Relaxed structures: Fd-3m CoAl2O4(111) on R-3 MgTiO3(01-12)

2 cells of CoAl2O4(111) on 2 of MgTiO3(01-12), with [10-1] along [01-1-1]; the film is strained by +2.1% and −4.5% in the plane and +0.8% along its normal. The learned potential PET-MAD placed the film on the substrate, for up to three pairs of terminations. DFT then relaxed up to 6 Å on each side of the interface, with the rest of the substrate held and the rest of the film rigid, and the same atoms of each slab alone.

The interface (32 Al, 16 Co, 20 Mg, 124 O and 20 Ti atoms), relaxed in r2SCAN+rVV10:
212
Lattice="0 5.4458 0 -10.0892 0 0 0 0 51.84" pbc="T T F"
O -5.751 3.89 6.681
O -0.706 3.89 6.681
O -6.65 1.094 6.806
O -1.605 1.094 6.806
Mg -7.435 2.95 7.112
Mg -2.391 2.95 7.112
Ti -5.234 0.079 7.206
Ti -0.189 0.079 7.206
O -9.027 1.642 7.677
O -3.982 1.642 7.677
O -8.505 4.521 7.829
O -3.46 4.521 7.829
Ti -7.674 0.558 8.56
Ti -2.629 0.558 8.56
Mg -10.023 3.153 8.571
Mg -4.978 3.153 8.571
O -5.886 5.251 8.929
O -0.841 5.251 8.929
O -6.851 2.476 9.051
O -1.806 2.476 9.051
O -8.28 0.663 10.314
O -3.236 0.663 10.314
O -9.241 3.347 10.451
O -4.196 3.347 10.451
Ti -7.554 2.595 10.747
Ti -2.51 2.595 10.747
Mg -5.049 5.286 10.768
Mg -0.004 5.286 10.768
O -6.578 3.998 11.487
O -1.534 3.998 11.487
O -6.029 1.432 11.573
O -0.984 1.432 11.573
Mg -7.567 0.131 12.298
Mg -2.522 0.131 12.298
Ti -5.045 2.844 12.304
Ti 0 2.844 12.304
O -8.409 2.078 12.593
O -3.364 2.078 12.593
O -9.393 4.775 12.708
O -4.348 4.775 12.708
O -5.741 2.989 14.033
O -0.697 2.989 14.033
O -6.725 0.241 14.148
O -1.681 0.241 14.148
Mg -7.567 2.188 14.443
Mg -2.522 2.188 14.443
Ti -5.045 4.92 14.437
Ti 0 4.92 14.437
O -9.105 0.886 15.167
O -4.061 0.886 15.167
O -8.551 3.769 15.265
O -3.506 3.769 15.265
Mg -5.045 2.467 15.989
Mg 0 2.467 15.989
Ti -7.567 5.181 15.995
Ti -2.522 5.181 15.995
O -5.886 4.414 16.284
O -0.842 4.414 16.284
O -6.87 1.666 16.399
O -1.826 1.666 16.399
O -8.264 5.325 17.724
O -3.219 5.325 17.724
O -9.247 2.578 17.839
O -4.203 2.578 17.839
Ti -7.567 1.811 18.128
Ti -2.522 1.811 18.128
Mg -5.045 4.525 18.134
Mg 0 4.525 18.134
O -6.588 3.212 18.846
O -1.526 3.215 18.869
O -6.034 0.646 18.954
O -0.975 0.66 18.964
Ti -5.046 2.045 19.677
Ti -0.006 2.065 19.705
Mg -7.567 4.805 19.674
Mg -2.503 4.801 19.692
O -8.417 1.304 19.994
O -3.354 1.311 19.956
O -4.348 3.983 20.057
O -9.365 3.999 20.16
O -5.812 2.201 21.363
O -0.667 2.208 21.438
O -6.77 4.844 21.547
O -1.613 4.891 21.535
Mg -2.486 1.407 21.839
Ti -4.991 4.13 21.779
Mg -7.64 1.486 21.874
Ti -9.991 4.108 21.901
O -4.088 0.149 22.334
O -3.555 2.958 22.572
O -9.095 0.123 22.691
O -8.597 3.003 22.82
Mg -5.107 1.715 23.246
Ti -2.487 4.393 23.261
Ti -7.393 4.553 23.332
Mg -0.041 1.69 23.458
O -5.883 3.573 23.671
O -6.706 0.71 23.826
O -1.814 0.866 23.833
O -0.915 3.55 23.772
O -3.53 4.74 24.645
Co -5.345 4.822 25.347
Al -2.583 0.664 25.454
Co -0.823 3.503 25.801
O -4.114 0.804 26.502
O -1.908 2.03 26.487
O -9.166 3.48 26.509
O -9.411 0.821 26.624
O -6.801 4.734 26.571
O -1.838 4.944 26.627
O -4.42 3.567 26.755
Al -8.458 4.897 27.392
Al -0.93 0.754 27.648
Al -3.539 2.175 27.605
Al -8.752 2.179 27.665
Al -3.483 4.891 27.701
Al -5.95 3.699 27.797
O -7.63 3.421 28.496
O -2.624 0.822 28.591
O -7.939 0.785 28.693
O -0.016 4.972 28.745
O -0.086 2.008 28.795
O -5.111 2.306 28.752
O -2.895 3.502 28.791
O -5.03 4.829 28.876
Co -6.155 0.85 29.444
Co -1.068 3.538 29.443
Al -9.404 0.727 29.981
Al -4.343 3.49 30.028
Co -2.628 0.757 30.536
Co -7.683 3.471 30.498
O -0.808 0.736 31.219
O -3.65 2.236 31.245
O -5.852 3.458 31.219
O -8.695 4.959 31.245
O -8.674 1.988 31.252
O -3.63 4.711 31.252
O -6.086 0.739 31.384
O -1.041 3.462 31.384
Al -7.741 0.744 32.348
Al -5.22 2.107 32.346
Al -0.176 2.106 32.346
Al -2.697 3.466 32.348
Al -5.22 4.829 32.346
Al -0.176 4.83 32.346
O -9.397 0.75 33.309
O -4.352 3.473 33.309
O -1.762 2.225 33.445
O -6.807 4.948 33.445
O -4.588 0.753 33.473
O -6.789 1.976 33.45
O -9.632 3.476 33.473
O -1.744 4.699 33.45
Co -2.756 0.738 34.135
Co -7.801 3.461 34.135
Al -6.059 0.745 34.694
Al -1.015 3.468 34.694
Co -9.365 0.751 35.251
Co -4.32 3.474 35.251
O -7.534 0.736 35.912
O -5.311 1.988 35.944
O -0.287 2.236 35.938
O -2.489 3.458 35.912
O -0.267 4.711 35.944
O -5.332 4.959 35.938
O -2.723 0.739 36.077
O -7.767 3.462 36.077
Al -4.378 0.744 37.04
Al -6.902 2.106 37.039
Al -1.857 2.107 37.039
Al -9.423 3.466 37.04
Al -6.902 4.83 37.039
Al -1.857 4.829 37.039
O -6.034 0.75 38.002
O -0.989 3.473 38.002
O -3.426 1.976 38.143
O -8.488 2.225 38.138
O -8.471 4.699 38.143
O -3.443 4.948 38.138
O -1.225 0.753 38.166
O -6.269 3.476 38.166
Co -4.452 3.462 38.834
Co -9.484 0.735 38.892
Al -2.722 0.754 39.339
Al -7.753 3.424 39.417
Co -6.036 0.777 39.913
Co -0.943 3.559 39.945
O -2.048 2.078 40.48
O -4.221 0.762 40.565
O -7.025 2.222 40.639
O -6.991 4.716 40.614
O -1.972 5.032 40.592
O -9.25 3.478 40.674
O -4.522 3.521 40.773
O -9.581 0.686 40.91
Al -1.176 0.97 41.636
Al -3.583 2.146 41.617
Al -8.445 4.872 41.702
Al -3.527 4.889 41.701
Al -6.157 3.426 41.781
Al -8.781 2.162 42.044
O -2.719 0.823 42.622
O -2.89 3.503 42.642
O -7.777 3.512 42.723
O -8.04 0.73 42.868
O -0.344 2.024 42.856
O -5.158 2.219 42.883
O -5.114 4.688 43.017
Co -6.252 0.718 43.244
Al -4.178 3.389 43.893
Co -1.741 2.415 44.066
O -3.192 2.851 45.17

The strained slab of Fd-3m CoAl2O4(111) alone (32 Al, 16 Co and 64 O atoms), relaxed in r2SCAN+rVV10:
112
Lattice="0 5.4458 0 -10.0892 0 0 0 0 34.56" pbc="T T F"
O -3.853 0.151 6.782
Co -5.248 5.068 7.918
Al -2.869 0.687 8.053
Co -0.823 3.462 8.65
O -1.988 2.008 8.943
O -9.142 3.478 9.101
O -6.745 4.794 9.137
O -1.923 4.955 9.086
O -9.414 0.817 9.244
O -4.189 0.783 9.287
O -4.387 3.593 9.321
Al -8.392 4.912 9.924
Al -0.926 0.722 10.194
Al -3.569 2.19 10.233
Al -8.738 2.176 10.269
Al -5.928 3.732 10.339
Al -3.503 4.896 10.346
O -7.603 3.429 11.058
O -2.57 0.829 11.169
O -7.941 0.778 11.292
O -5.11 2.33 11.349
O -0.055 4.966 11.329
O -0.092 2.006 11.367
O -2.885 3.503 11.384
O -5.029 4.825 11.491
Co -6.153 0.862 12.028
Co -1.057 3.523 12.045
Al -9.417 0.718 12.558
Al -4.361 3.494 12.629
Co -2.627 0.762 13.123
Co -7.688 3.475 13.07
O -0.814 0.74 13.805
O -8.68 1.993 13.838
O -3.656 2.241 13.831
O -5.858 3.463 13.805
O -3.636 4.716 13.838
O -8.701 4.964 13.831
O -6.092 0.744 13.97
O -1.047 3.467 13.97
Al -7.747 0.748 14.934
Al -5.226 2.111 14.933
Al -0.181 2.111 14.933
Al -2.703 3.471 14.934
Al -5.226 4.834 14.933
Al -0.181 4.834 14.933
O -9.403 0.754 15.896
O -4.358 3.477 15.896
O -6.795 1.98 16.037
O -1.768 2.229 16.031
O -1.75 4.703 16.037
O -6.812 4.952 16.031
O -4.594 0.758 16.06
O -9.638 3.481 16.06
Co -2.762 0.742 16.721
Co -7.807 3.465 16.721
Al -6.065 0.75 17.28
Al -1.021 3.473 17.28
Co -9.37 0.756 17.837
Co -4.326 3.479 17.837
O -7.54 0.74 18.498
O -5.317 1.993 18.531
O -0.293 2.241 18.524
O -2.495 3.463 18.498
O -0.273 4.716 18.531
O -5.338 4.964 18.524
O -2.729 0.744 18.663
O -7.773 3.467 18.663
Al -4.384 0.748 19.627
Al -6.908 2.111 19.626
Al -1.863 2.111 19.625
Al -9.429 3.471 19.627
Al -6.908 4.834 19.625
Al -1.863 4.834 19.626
O -6.04 0.754 20.589
O -0.995 3.477 20.589
O -3.432 1.98 20.73
O -8.494 2.229 20.724
O -8.476 4.703 20.73
O -3.449 4.952 20.724
O -1.231 0.758 20.753
O -6.275 3.481 20.753
Co -4.458 3.467 21.42
Co -9.49 0.74 21.478
Al -2.728 0.758 21.925
Al -7.759 3.429 22.003
Co -6.042 0.782 22.5
Co -0.949 3.564 22.532
O -2.054 2.083 23.067
O -4.226 0.766 23.151
O -7.031 2.226 23.226
O -6.997 4.721 23.201
O -1.978 5.037 23.179
O -9.256 3.483 23.26
O -4.528 3.526 23.36
O -9.587 0.691 23.496
Al -1.182 0.975 24.222
Al -3.589 2.151 24.204
Al -8.451 4.876 24.288
Al -3.533 4.894 24.287
Al -6.163 3.43 24.367
Al -8.787 2.167 24.631
O -2.724 0.828 25.208
O -2.896 3.507 25.229
O -7.783 3.517 25.309
O -0.35 2.029 25.443
O -8.046 0.735 25.454
O -5.164 2.224 25.47
O -5.12 4.693 25.603
Co -6.258 0.723 25.831
Al -4.184 3.394 26.479
Co -1.747 2.419 26.653
O -3.198 2.855 27.757

The interface (32 Al, 16 Co, 20 Mg, 124 O and 20 Ti atoms), relaxed in r2SCAN+rVV10:
212
Lattice="0 5.4458 0 -10.0892 0 0 0 0 51.84" pbc="T T F"
O -5.751 3.89 6.683
O -0.706 3.89 6.683
O -6.65 1.094 6.808
O -1.605 1.094 6.808
Mg -7.435 2.95 7.113
Mg -2.391 2.95 7.113
Ti -5.234 0.079 7.208
Ti -0.189 0.079 7.208
O -9.027 1.642 7.678
O -3.982 1.642 7.678
O -8.505 4.521 7.83
O -3.46 4.521 7.83
Ti -7.674 0.558 8.561
Ti -2.629 0.558 8.561
Mg -10.023 3.153 8.573
Mg -4.978 3.153 8.573
O -5.886 5.251 8.93
O -0.841 5.251 8.93
O -6.851 2.476 9.053
O -1.806 2.476 9.053
O -8.28 0.663 10.316
O -3.236 0.663 10.316
O -9.241 3.347 10.453
O -4.196 3.347 10.453
Ti -7.554 2.595 10.749
Ti -2.51 2.595 10.749
Mg -5.049 5.286 10.769
Mg -0.004 5.286 10.769
O -6.578 3.998 11.489
O -1.534 3.998 11.489
O -6.029 1.432 11.575
O -0.984 1.432 11.575
Mg -7.567 0.131 12.3
Mg -2.522 0.131 12.3
Ti -5.045 2.844 12.305
Ti 0 2.844 12.305
O -8.409 2.078 12.594
O -3.364 2.078 12.594
O -9.393 4.775 12.709
O -4.348 4.775 12.709
O -5.741 2.989 14.034
O -0.697 2.989 14.034
O -6.725 0.241 14.149
O -1.681 0.241 14.149
Mg -7.567 2.188 14.444
Mg -2.522 2.188 14.444
Ti -5.045 4.92 14.438
Ti 0 4.92 14.438
O -9.105 0.886 15.169
O -4.061 0.886 15.169
O -8.551 3.769 15.266
O -3.506 3.769 15.266
Mg -5.045 2.467 15.991
Mg 0 2.467 15.991
Ti -7.567 5.181 15.997
Ti -2.522 5.181 15.997
O -5.886 4.414 16.286
O -0.842 4.414 16.286
O -6.87 1.666 16.401
O -1.826 1.666 16.401
O -8.264 5.325 17.726
O -3.219 5.325 17.726
O -9.247 2.578 17.841
O -4.203 2.578 17.841
Ti -7.567 1.811 18.13
Ti -2.522 1.811 18.13
Mg -5.045 4.525 18.136
Mg 0 4.525 18.136
O -6.588 3.212 18.848
O -1.526 3.215 18.87
O -6.034 0.646 18.956
O -0.975 0.66 18.966
Ti -5.046 2.045 19.679
Ti -0.007 2.066 19.707
Mg -7.567 4.805 19.675
Mg -2.503 4.802 19.694
O -8.417 1.304 19.996
O -3.354 1.311 19.958
O -4.348 3.982 20.059
O -9.365 3.999 20.162
O -5.812 2.201 21.365
O -0.666 2.209 21.44
O -6.771 4.845 21.549
O -1.613 4.891 21.537
Mg -2.485 1.409 21.84
Ti -4.992 4.13 21.78
Mg -7.641 1.486 21.875
Ti -9.991 4.108 21.904
O -4.088 0.15 22.331
O -3.555 2.958 22.574
O -9.095 0.122 22.695
O -8.598 3.002 22.823
Mg -5.106 1.714 23.247
Ti -2.488 4.395 23.262
Ti -7.394 4.553 23.335
Mg -0.041 1.69 23.463
O -5.884 3.572 23.671
O -6.703 0.708 23.829
O -1.816 0.867 23.835
O -0.916 3.551 23.773
O -3.536 4.746 24.644
Co -5.35 4.824 25.345
Al -2.589 0.668 25.454
Co -0.831 3.507 25.8
O -4.121 0.81 26.502
O -1.915 2.034 26.487
O -9.174 3.484 26.508
O -9.419 0.827 26.623
O -6.808 4.74 26.569
O -1.846 4.948 26.628
O -4.428 3.573 26.754
Al -8.465 4.901 27.39
Al -0.938 0.758 27.648
Al -3.546 2.181 27.604
Al -8.76 2.184 27.665
Al -3.492 4.897 27.701
Al -5.958 3.705 27.795
O -7.638 3.425 28.495
O -2.632 0.827 28.591
O -7.948 0.789 28.691
O -5.119 2.312 28.75
O -0.024 4.977 28.744
O -0.094 2.013 28.794
O -2.904 3.507 28.789
O -5.038 4.834 28.875
Co -6.163 0.857 29.443
Co -1.076 3.543 29.442
Al -9.412 0.732 29.98
Al -4.351 3.495 30.026
Co -2.637 0.762 30.535
Co -7.691 3.476 30.497
O -0.816 0.741 31.218
O -3.659 2.241 31.244
O -5.861 3.464 31.218
O -8.703 4.964 31.244
O -8.683 1.993 31.25
O -3.638 4.716 31.25
O -6.094 0.745 31.383
O -1.05 3.467 31.383
Al -7.75 0.749 32.346
Al -5.229 2.112 32.345
Al -0.184 2.111 32.345
Al -2.705 3.472 32.346
Al -5.229 4.834 32.345
Al -0.184 4.835 32.345
O -9.405 0.755 33.308
O -4.361 3.478 33.308
O -6.798 1.981 33.449
O -1.77 2.23 33.444
O -1.753 4.704 33.449
O -6.815 4.953 33.444
O -4.596 0.758 33.472
O -9.641 3.481 33.472
Co -2.764 0.743 34.134
Co -7.809 3.466 34.134
Al -6.068 0.75 34.693
Al -1.023 3.473 34.693
Co -9.373 0.757 35.25
Co -4.329 3.479 35.25
O -7.542 0.741 35.911
O -5.32 1.993 35.943
O -0.295 2.241 35.937
O -2.498 3.464 35.911
O -0.275 4.716 35.943
O -5.34 4.964 35.937
O -2.731 0.745 36.076
O -7.776 3.467 36.076
Al -4.387 0.749 37.039
Al -6.91 2.111 37.038
Al -1.866 2.112 37.038
Al -9.431 3.472 37.039
Al -6.91 4.835 37.038
Al -1.866 4.834 37.038
O -6.042 0.755 38.001
O -0.998 3.478 38.001
O -3.435 1.981 38.142
O -8.497 2.23 38.136
O -8.479 4.704 38.142
O -3.452 4.953 38.136
O -1.233 0.758 38.165
O -6.278 3.481 38.165
Co -4.461 3.467 38.833
Co -9.493 0.74 38.891
Al -2.73 0.759 39.338
Al -7.761 3.429 39.416
Co -6.044 0.783 39.912
Co -0.952 3.563 39.944
O -2.056 2.083 40.48
O -4.229 0.766 40.564
O -7.034 2.227 40.639
O -6.999 4.721 40.613
O -1.981 5.037 40.592
O -9.258 3.484 40.672
O -4.53 3.526 40.772
O -9.589 0.691 40.909
Al -1.185 0.975 41.634
Al -3.591 2.151 41.616
Al -8.453 4.877 41.7
Al -3.536 4.894 41.7
Al -6.165 3.431 41.78
Al -8.789 2.167 42.042
O -2.727 0.829 42.621
O -2.899 3.508 42.642
O -7.785 3.518 42.721
O -8.047 0.736 42.867
O -0.352 2.029 42.855
O -5.166 2.224 42.881
O -5.123 4.693 43.016
Co -6.26 0.723 43.244
Al -4.186 3.394 43.892
Co -1.75 2.417 44.065
O -3.2 2.851 45.17

The strained slab of Fd-3m CoAl2O4(111) alone (32 Al, 16 Co and 64 O atoms), relaxed in r2SCAN+rVV10:
112
Lattice="0 5.4458 0 -10.0892 0 0 0 0 34.56" pbc="T T F"
O -3.862 0.154 6.782
Co -5.256 5.069 7.917
Al -2.88 0.691 8.053
Co -0.833 3.467 8.649
O -1.998 2.013 8.942
O -9.152 3.483 9.1
O -6.755 4.798 9.137
O -1.933 4.96 9.086
O -9.424 0.822 9.244
O -4.2 0.788 9.287
O -4.397 3.599 9.321
Al -8.402 4.917 9.923
Al -0.936 0.727 10.194
Al -3.578 2.195 10.233
Al -8.748 2.18 10.269
Al -5.938 3.737 10.339
Al -3.513 4.902 10.347
O -7.613 3.433 11.058
O -2.579 0.834 11.168
O -7.95 0.783 11.291
O -5.12 2.335 11.349
O -0.065 4.971 11.328
O -0.102 2.011 11.366
O -2.894 3.508 11.383
O -5.038 4.83 11.491
Co -6.163 0.867 12.028
Co -1.067 3.528 12.045
Al -9.427 0.723 12.558
Al -4.37 3.499 12.629
Co -2.637 0.767 13.123
Co -7.697 3.48 13.07
O -0.823 0.745 13.805
O -8.69 1.998 13.838
O -3.665 2.246 13.831
O -5.868 3.468 13.805
O -3.645 4.721 13.838
O -8.71 4.969 13.831
O -6.101 0.749 13.97
O -1.057 3.472 13.97
Al -7.757 0.753 14.934
Al -5.236 2.117 14.932
Al -0.191 2.116 14.933
Al -2.712 3.476 14.934
Al -5.236 4.839 14.933
Al -0.191 4.84 14.932
O -9.412 0.759 15.896
O -4.367 3.482 15.896
O -6.804 1.985 16.037
O -1.777 2.235 16.031
O -1.76 4.708 16.037
O -6.822 4.957 16.031
O -4.603 0.763 16.06
O -9.648 3.486 16.06
Co -2.771 0.747 16.721
Co -7.816 3.47 16.721
Al -6.075 0.755 17.28
Al -1.03 3.478 17.28
Co -9.38 0.761 17.837
Co -4.335 3.484 17.837
O -7.549 0.745 18.498
O -5.327 1.998 18.531
O -0.302 2.246 18.524
O -2.505 3.468 18.498
O -0.282 4.721 18.531
O -5.347 4.969 18.524
O -2.738 0.749 18.663
O -7.783 3.472 18.663
Al -4.394 0.753 19.627
Al -6.917 2.116 19.626
Al -1.873 2.117 19.625
Al -9.438 3.476 19.627
Al -6.917 4.84 19.625
Al -1.873 4.839 19.626
O -6.049 0.759 20.589
O -1.004 3.482 20.589
O -3.441 1.985 20.729
O -8.504 2.235 20.724
O -8.486 4.708 20.729
O -3.459 4.957 20.724
O -1.24 0.763 20.752
O -6.285 3.486 20.752
Co -4.468 3.472 21.42
Co -9.499 0.745 21.479
Al -2.737 0.763 21.925
Al -7.768 3.433 22.003
Co -6.051 0.787 22.5
Co -0.959 3.568 22.532
O -2.063 2.087 23.067
O -4.236 0.771 23.151
O -7.041 2.232 23.226
O -7.005 4.725 23.2
O -1.988 5.042 23.179
O -9.265 3.489 23.26
O -4.537 3.531 23.36
O -9.596 0.696 23.496
Al -1.192 0.98 24.221
Al -3.598 2.156 24.203
Al -8.459 4.881 24.288
Al -3.543 4.899 24.288
Al -6.172 3.436 24.367
Al -8.796 2.172 24.63
O -2.734 0.833 25.208
O -2.906 3.513 25.229
O -7.792 3.522 25.309
O -0.359 2.034 25.443
O -8.054 0.74 25.454
O -5.173 2.229 25.469
O -5.13 4.698 25.604
Co -6.267 0.728 25.831
Al -4.193 3.398 26.48
Co -1.756 2.422 26.652
O -3.207 2.856 27.757
